Relaxed structures: I-42d AgInTe2(001) on P42/mnm FeF2(001)

1 cell of AgInTe2(001) on 2 of FeF2(001), with [010] along [110]; the film is strained by +0.5% and +0.5% in the plane and −0.7% along its normal. The learned potential PET-MAD placed the film on the substrate, for up to three pairs of terminations. DFT then relaxed up to 6 Å on each side of the interface, with the rest of the substrate held and the rest of the film rigid, and the same atoms of each slab alone.

The interface (7 Ag, 56 F, 28 Fe, 7 In and 14 Te atoms), relaxed in r2SCAN+rVV10:
112
Lattice="4.6183 4.6183 0 -4.6183 4.6183 0 0 0 57.6" pbc="T T F"
F -3.61 3.615 6.823
F 1.008 3.615 6.823
F -1.007 5.621 6.822
F 3.611 5.621 6.822
Fe -2.307 2.31 7.039
Fe -2.307 6.928 7.039
Fe 0 0.001 8.317
Fe 0 4.619 8.317
F 1.37 1.374 8.515
F -1.369 3.243 8.516
F 1.37 5.992 8.515
F -1.369 7.861 8.516
F -0.905 0.908 10.004
F -3.709 3.716 10.002
F 0.909 3.716 10.002
F -0.905 5.527 10.004
Fe -2.31 2.31 10.079
Fe 2.308 2.31 10.079
Fe 0 0 11.601
F 1.391 1.391 11.601
F -1.391 3.227 11.601
F 3.227 3.227 11.601
Fe 0 4.618 11.601
F 1.391 6.01 11.601
F -0.918 0.918 13.266
Fe -2.309 2.309 13.266
Fe 2.309 2.309 13.266
F -3.7 3.7 13.266
F 0.918 3.7 13.266
F -0.918 5.536 13.266
Fe 0 0 14.931
F 1.391 1.391 14.931
F -1.391 3.227 14.931
F 3.227 3.227 14.931
Fe 0 4.618 14.931
F 1.391 6.01 14.931
F -0.918 0.918 16.596
Fe -2.309 2.309 16.596
Fe 2.309 2.309 16.596
F -3.7 3.7 16.596
F 0.918 3.7 16.596
F -0.918 5.536 16.596
Fe 0 0 18.262
F 1.391 1.391 18.262
F -1.391 3.227 18.262
F 3.227 3.227 18.262
Fe 0 4.618 18.262
F 1.391 6.01 18.262
F -0.918 0.918 19.927
Fe -2.309 2.309 19.927
Fe 2.309 2.309 19.927
F -3.7 3.7 19.927
F 0.918 3.7 19.927
F -0.918 5.536 19.927
Fe 0 0 21.592
F 1.391 1.391 21.592
F -1.391 3.227 21.592
F 3.227 3.227 21.592
Fe 0 4.618 21.592
F 1.391 6.01 21.592
F -0.918 0.918 23.257
Fe -2.309 2.309 23.257
Fe 2.309 2.309 23.257
F -3.7 3.7 23.257
F 0.918 3.7 23.257
F -0.918 5.536 23.257
F 1.332 1.431 24.879
F -1.327 3.17 24.907
Fe 0.009 4.624 24.903
Fe 4.6 4.623 24.907
F 1.398 6.019 24.932
F -1.385 7.833 24.914
F -3.587 3.791 26.475
F -1.049 5.444 26.492
Fe -2.25 2.317 26.608
Fe 2.269 2.291 26.551
F 0.925 3.717 26.552
F 3.713 5.495 26.614
F 1.087 6.216 27.979
F -1.245 7.792 28.081
F 1.332 1.347 28.209
F -1.322 3.213 28.232
Fe -0.021 4.639 28.189
Fe 0.115 9.117 28.197
In -1.619 6.105 29.999
Te 1.59 4.121 30.237
Ag 2.533 6.666 30.716
Te 0.504 8.582 31.062
Te -0.292 3.709 32.16
Ag 0.471 6.509 33.054
In 0.415 1.212 33.178
Te -1.917 6.012 34.744
Te 2.662 5.984 34.745
In -1.939 3.69 36.317
Ag 2.68 3.69 36.32
Te 0.383 3.67 37.895
Te 0.359 8.329 37.896
Ag 0.373 1.384 39.469
In 0.372 6 39.467
Te -1.957 5.984 41.043
Te 2.702 6.012 41.042
Ag -1.939 3.69 42.619
In 2.679 3.69 42.616
Te 0.359 3.71 44.195
Te 0.383 8.288 44.193
In 0.326 1.36 45.743
Ag 0.614 6.023 45.778
Te -1.879 6.085 47.199
Te 2.765 5.897 47.526
In -1.28 3.765 48.659
Ag 1.795 3.295 48.943
Te 0.189 4.277 50.81

The strained slab of I-42d AgInTe2(001) alone (7 Ag, 7 In and 14 Te atoms), relaxed in r2SCAN+rVV10:
28
Lattice="4.6183 4.6183 0 -4.6183 4.6183 0 0 0 35.84" pbc="T T F"
Te 2.118 5.848 6.59
Ag -1.456 2.827 8.434
In 2.708 4.372 8.7
Te 0.564 8.408 9.862
Te 0.381 3.759 10.171
In 0.465 1.355 11.634
Ag 0.434 6.242 11.587
Te -1.842 6.033 13.191
Te 2.736 6.005 13.192
In -1.864 3.711 14.765
Ag 2.754 3.711 14.767
Te 0.458 3.691 16.342
Te 0.433 8.35 16.344
Ag 0.448 1.405 17.917
In 0.447 6.021 17.914
Te -1.882 6.005 19.49
Te 2.776 6.033 19.489
Ag -1.864 3.711 21.066
In 2.754 3.711 21.063
Te 0.433 3.731 22.642
Te 0.458 8.309 22.64
In 0.401 1.381 24.19
Ag 0.689 6.044 24.226
Te -1.804 6.106 25.647
Te 2.84 5.918 25.973
In -1.206 3.786 27.107
Ag 1.869 3.316 27.39
Te 0.264 4.298 29.258
